Relaxed surfaces of CaO2 (I4/mmm)

Miller indices refer to the conventional cell with roughly a = 3.3 Å, c = 6.7 Å. A slab's termination, or an adsorbate's site, needn't be the most stable one. Unless it was free, the lattice is the bulk crystal's, which may come from another functional.

A (001) slab (5 Ca and 10 O atoms), relaxed in r2SCAN:
15
Lattice="3.2685 0 0 0 3.2685 0 0 0 29.9826" pbc="T T F"
O 0 0 7.501
Ca 1.634 1.634 8.312
O 0 0 9.006
O 1.634 1.634 10.872
Ca 0 0 11.611
O 1.634 1.634 12.365
O 0 0 14.243
Ca 1.634 1.634 14.991
O 0 0 15.739
O 1.634 1.634 17.617
Ca 0 0 18.371
O 1.634 1.634 19.11
O 0 0 20.977
Ca 1.634 1.634 21.671
O 0 0 22.481
